Relaxed structures: Fm-3m PbS(100) on Pnma SrHfO3(101)

4 cells of PbS(100) on 1 of SrHfO3(101), with [01-1] along [010]; the film is strained by −2.9% and −3.1% in the plane and +1.0% along its normal. The learned potential PET-MAD placed the film on the substrate, for up to three pairs of terminations. DFT then relaxed up to 6 Å on each side of the interface, with the rest of the substrate held and the rest of the film rigid, and the same atoms of each slab alone.

The interface (20 Hf, 60 O, 32 Pb, 32 S and 20 Sr atoms), relaxed in r2SCAN+rVV10:
164
Lattice="8.1463 0 0 0 8.1603 0 0 0 56" pbc="T T F"
Sr 2.037 1.662 7.136
O 4.404 4.155 7.073
O 7.814 4.157 7.073
O 0.35 7.925 7.055
O 3.724 7.921 7.055
Sr 6.114 2.28 7.24
Sr 2.039 6.154 7.158
Sr 6.109 6.026 7.276
O 6.109 0.256 8.712
O 0.375 1.985 8.9
O 3.699 1.984 8.899
O 2.037 4.456 8.918
Hf 0.017 4.028 9.071
Hf 4.056 4.027 9.072
Hf 4.098 8.105 9.059
Hf 8.12 8.104 9.059
O 6.11 3.628 9.334
O 4.446 6.067 9.298
O 7.775 6.067 9.297
O 2.037 7.806 9.388
Sr 2.037 1.916 11.033
O 4.371 0.189 11.143
O 7.851 0.189 11.143
Sr 2.037 5.955 11.099
O 0.295 3.792 11.156
O 3.781 3.791 11.156
Sr 6.11 6.191 11.241
Sr 6.111 2.067 11.281
O 6.11 4.264 12.852
O 0.291 6.082 12.928
O 3.782 6.082 12.928
O 2.037 0.296 12.964
Hf 0 4.043 13.186
Hf 4.073 4.043 13.186
Hf 0 8.123 13.186
Hf 4.073 8.123 13.186
O 4.364 2.003 13.443
O 7.855 2.003 13.443
O 6.11 7.789 13.408
O 2.037 3.822 13.52
Sr 2.037 1.888 15.147
Sr 2.037 6.01 15.105
O 4.364 4.306 15.226
O 7.855 4.306 15.226
O 0.291 7.872 15.226
O 3.782 7.872 15.226
Sr 6.11 2.13 15.304
Sr 6.11 6.168 15.347
O 6.11 0.196 16.932
O 0.291 2.014 17.009
O 3.782 2.014 17.009
O 2.037 4.389 17.044
Hf 0 4.055 17.266
Hf 4.073 4.055 17.266
Hf 0 8.135 17.266
Hf 4.073 8.135 17.266
O 6.11 3.722 17.488
O 4.364 6.096 17.523
O 7.855 6.096 17.523
O 2.037 7.914 17.6
Sr 2.037 1.943 19.185
Sr 2.037 5.981 19.227
O 4.364 0.239 19.306
O 7.855 0.239 19.306
O 0.291 3.804 19.306
O 3.782 3.804 19.306
Sr 6.11 2.1 19.427
Sr 6.11 6.223 19.384
O 6.109 4.311 21.019
O 2.036 0.342 21.142
O 0.307 6.108 21.094
O 3.765 6.108 21.095
Hf 0.004 4.066 21.343
Hf 4.069 4.066 21.343
Hf 4.076 8.152 21.338
Hf 8.143 8.152 21.338
O 4.387 2.03 21.595
O 7.831 2.03 21.594
O 6.109 7.794 21.551
O 2.036 3.828 21.68
Sr 2.038 1.941 23.349
Sr 2.036 6.06 23.335
O 4.335 4.309 23.392
O 7.883 4.309 23.392
O 0.248 7.915 23.385
O 3.824 7.916 23.385
Sr 6.109 2.115 23.505
Sr 6.11 6.176 23.52
O 6.11 0.197 25.155
O 0.238 2.02 25.16
O 3.835 2.02 25.16
O 2.037 4.338 25.204
Hf 4.075 4.069 25.387
Hf 8.144 4.069 25.387
Hf 0.018 8.147 25.385
Hf 4.055 8.147 25.385
O 6.11 3.718 25.567
O 4.436 6.103 25.555
O 7.783 6.103 25.555
O 2.036 7.779 25.555
Pb 6.109 6.084 27.566
Pb 2.036 6.228 27.693
Pb 6.109 2.144 27.849
Pb 2.036 2.02 27.959
S 4.124 0.01 28.062
S 8.094 0.011 28.062
S 0.052 4.065 28.069
S 4.02 4.066 28.069
S 2.034 2.039 30.801
S 6.107 2.082 30.819
S 2.034 6.161 30.827
S 6.108 6.121 30.904
Pb 4.069 4.126 30.958
Pb 8.145 4.126 30.958
Pb 4.094 8.157 30.955
Pb 8.12 8.157 30.955
S 4.071 0.02 33.913
S 8.144 0.02 33.913
Pb 2.034 2.06 33.913
Pb 6.107 2.06 33.913
S 4.071 4.1 33.913
S 8.144 4.1 33.913
Pb 2.034 6.14 33.913
Pb 6.107 6.14 33.913
Pb 4.071 0.02 36.916
Pb 8.144 0.02 36.916
S 2.034 2.06 36.916
S 6.107 2.06 36.916
Pb 4.071 4.1 36.916
Pb 8.144 4.1 36.916
S 2.034 6.14 36.916
S 6.107 6.14 36.916
S 4.071 0.02 39.918
S 8.144 0.02 39.918
Pb 2.034 2.06 39.918
Pb 6.107 2.06 39.918
S 4.071 4.1 39.918
S 8.144 4.1 39.918
Pb 2.034 6.14 39.918
Pb 6.107 6.14 39.918
Pb 4.071 0.02 42.921
Pb 8.144 0.02 42.921
S 2.034 2.06 42.921
S 6.107 2.06 42.921
Pb 4.071 4.1 42.921
Pb 8.144 4.1 42.921
S 2.034 6.14 42.921
S 6.107 6.14 42.921
Pb 2.037 2.061 46.012
Pb 6.11 2.061 46.012
Pb 2.037 6.141 46.012
Pb 6.11 6.141 46.012
S 0.002 0.021 46.104
S 4.075 0.021 46.104
S 0.002 4.101 46.104
S 4.075 4.101 46.104
S 2.04 2.061 48.806
S 6.113 2.061 48.806
S 2.04 6.141 48.806
S 6.113 6.141 48.806
Pb 0.002 0.016 48.924
Pb 4.075 0.016 48.924
Pb 0.002 4.096 48.924
Pb 4.075 4.096 48.924

The strained slab of Fm-3m PbS(100) alone (32 Pb and 32 S atoms), relaxed in r2SCAN+rVV10:
64
Lattice="8.1463 0 0 0 8.1603 0 0 0 34.56" pbc="T T F"
Pb 2.035 2.056 6.793
Pb 6.107 2.057 6.793
Pb 2.034 6.137 6.791
Pb 6.107 6.136 6.791
S 4.071 0.018 6.918
S 8.143 0.018 6.917
S 4.07 4.098 6.918
S 8.144 4.098 6.918
S 2.033 2.057 9.597
S 6.107 2.059 9.597
S 2.034 6.139 9.596
S 6.107 6.137 9.597
Pb 4.071 0.018 9.702
Pb 8.142 0.018 9.702
Pb 4.068 4.098 9.702
Pb 8.144 4.098 9.702
S 4.067 0.019 12.78
S 8.14 0.019 12.78
Pb 2.03 2.059 12.78
Pb 6.103 2.059 12.78
S 4.067 4.099 12.78
S 8.14 4.099 12.78
Pb 2.03 6.139 12.78
Pb 6.103 6.139 12.78
Pb 4.067 0.019 15.782
Pb 8.14 0.019 15.782
S 2.03 2.059 15.782
S 6.103 2.059 15.782
Pb 4.067 4.099 15.782
Pb 8.14 4.099 15.782
S 2.03 6.139 15.782
S 6.103 6.139 15.782
S 4.067 0.019 18.785
S 8.14 0.019 18.785
Pb 2.03 2.059 18.785
Pb 6.103 2.059 18.785
S 4.067 4.099 18.785
S 8.14 4.099 18.785
Pb 2.03 6.139 18.785
Pb 6.103 6.139 18.785
Pb 4.067 0.019 21.787
Pb 8.14 0.019 21.787
S 2.03 2.059 21.787
S 6.103 2.059 21.787
Pb 4.067 4.099 21.787
Pb 8.14 4.099 21.787
S 2.03 6.139 21.787
S 6.103 6.139 21.787
Pb 2.033 2.06 24.878
Pb 6.106 2.06 24.878
Pb 2.033 6.14 24.878
Pb 6.106 6.14 24.878
S 4.071 0.019 24.971
S 8.144 0.019 24.971
S 4.071 4.1 24.971
S 8.144 4.1 24.971
S 2.036 2.06 27.672
S 6.109 2.06 27.672
S 2.036 6.14 27.672
S 6.109 6.14 27.672
Pb 4.072 0.015 27.791
Pb 8.145 0.015 27.791
Pb 4.072 4.095 27.791
Pb 8.145 4.095 27.791

The interface (20 Hf, 60 O, 32 Pb, 32 S and 20 Sr atoms), relaxed in r2SCAN+rVV10:
164
Lattice="8.1463 0 0 0 8.1603 0 0 0 56" pbc="T T F"
O 6.111 3.982 6.841
O 2.037 0.073 6.965
O 0.072 6.059 6.985
O 4.006 6.058 6.985
Hf 4.13 4.045 7.19
Hf 8.091 4.046 7.191
Hf 0.029 8.074 7.213
Hf 4.044 8.074 7.213
O 4.126 1.976 7.403
O 8.099 1.977 7.405
O 2.039 3.952 7.356
O 6.112 8.07 7.395
Sr 2.036 5.99 8.925
Sr 2.036 1.947 8.951
Sr 6.109 2.038 9.039
O 4.376 4.257 9.131
O 7.848 4.259 9.131
Sr 6.109 6.175 9.132
O 0.27 7.828 9.147
O 3.805 7.829 9.147
O 6.11 0.182 10.818
O 0.314 1.991 10.925
O 3.76 1.991 10.923
O 2.037 4.387 10.932
Hf 4.076 4.023 11.183
Hf 8.142 4.024 11.183
Hf 4.075 8.119 11.188
Hf 8.142 8.12 11.188
O 6.11 3.697 11.396
O 4.364 6.071 11.431
O 7.855 6.071 11.431
O 2.037 7.889 11.508
Sr 2.037 1.918 13.093
Sr 2.037 5.955 13.135
O 4.364 0.214 13.214
O 7.855 0.214 13.214
O 0.291 3.779 13.214
O 3.782 3.779 13.214
Sr 6.11 2.075 13.335
Sr 6.11 6.198 13.292
O 6.11 4.264 14.92
O 2.037 0.296 15.032
O 0.291 6.082 14.996
O 3.782 6.082 14.996
Hf 0 4.043 15.254
Hf 4.073 4.043 15.254
Hf 0 8.123 15.254
Hf 4.073 8.123 15.254
O 4.364 2.003 15.511
O 7.855 2.003 15.511
O 6.11 7.789 15.476
O 2.037 3.822 15.588
Sr 2.037 1.888 17.215
Sr 2.037 6.01 17.173
O 4.364 4.306 17.294
O 7.855 4.306 17.294
O 0.291 7.872 17.294
O 3.782 7.872 17.294
Sr 6.11 2.13 17.372
Sr 6.11 6.168 17.415
O 6.11 0.196 19
O 0.291 2.014 19.076
O 3.782 2.014 19.076
O 2.037 4.389 19.112
Hf 0 4.055 19.334
Hf 4.073 4.055 19.334
Hf 0 8.135 19.334
Hf 4.073 8.135 19.334
O 6.11 3.722 19.556
O 4.364 6.096 19.591
O 7.855 6.096 19.591
O 2.037 7.914 19.668
Sr 2.036 1.95 21.249
Sr 2.036 5.984 21.292
O 4.374 0.215 21.369
O 7.846 0.213 21.369
O 0.298 3.836 21.376
O 3.776 3.834 21.376
Sr 6.109 6.223 21.426
Sr 6.11 2.088 21.473
O 6.11 4.327 23.136
O 2.037 0.302 23.169
O 0.3 6.108 23.224
O 3.773 6.108 23.22
Hf 0.018 4.064 23.443
Hf 4.056 4.064 23.443
Hf 4.079 8.145 23.433
Hf 8.141 8.146 23.433
O 4.366 2.03 23.582
O 7.852 2.03 23.576
O 6.11 7.821 23.615
O 2.037 3.831 23.748
Sr 2.039 1.833 25.256
Sr 6.112 2.193 25.329
Sr 6.109 6.02 25.328
Sr 2.039 6.121 25.256
O 4.362 4.218 25.482
O 7.854 4.213 25.483
O 0.279 8.042 25.472
O 3.794 8.035 25.472
Pb 4.112 4.083 28.084
Pb 8.109 4.082 28.082
Pb 0.048 8.133 28.064
Pb 4.028 8.132 28.063
S 6.112 1.992 28.201
S 2.04 2.053 28.152
S 2.04 6.075 28.183
S 6.113 6.137 28.226
S 4.08 4.069 31.12
S 8.141 4.066 31.121
S 0.01 8.149 31.118
S 4.064 8.147 31.117
Pb 2.038 2.032 31.163
Pb 6.109 2.019 31.17
Pb 2.035 6.103 31.174
Pb 6.111 6.117 31.179
S 2.038 2.03 34.126
S 6.111 2.03 34.126
Pb 0.002 4.07 34.126
Pb 4.075 4.07 34.126
S 2.038 6.11 34.126
S 6.111 6.11 34.126
Pb 0.002 8.15 34.126
Pb 4.075 8.15 34.126
Pb 2.038 2.03 37.128
Pb 6.111 2.03 37.128
S 0.002 4.07 37.128
S 4.075 4.07 37.128
Pb 2.038 6.11 37.128
Pb 6.111 6.11 37.128
S 0.002 8.15 37.128
S 4.075 8.15 37.128
S 2.038 2.03 40.131
S 6.111 2.03 40.131
Pb 0.002 4.07 40.131
Pb 4.075 4.07 40.131
S 2.038 6.11 40.131
S 6.111 6.11 40.131
Pb 0.002 8.15 40.131
Pb 4.075 8.15 40.131
Pb 2.038 2.03 43.133
Pb 6.111 2.03 43.133
S 0.002 4.07 43.133
S 4.075 4.07 43.133
Pb 2.038 6.11 43.133
Pb 6.111 6.11 43.133
S 0.002 8.15 43.133
S 4.075 8.15 43.133
Pb 0.004 4.071 46.224
Pb 4.078 4.071 46.224
Pb 0.004 8.151 46.224
Pb 4.078 8.151 46.224
S 2.042 2.03 46.317
S 6.116 2.03 46.317
S 2.042 6.11 46.317
S 6.116 6.11 46.317
S 0.007 4.07 49.018
S 4.081 4.07 49.018
S 0.007 8.15 49.018
S 4.081 8.15 49.018
Pb 2.043 2.026 49.137
Pb 6.116 2.026 49.137
Pb 2.043 6.106 49.137
Pb 6.116 6.106 49.137
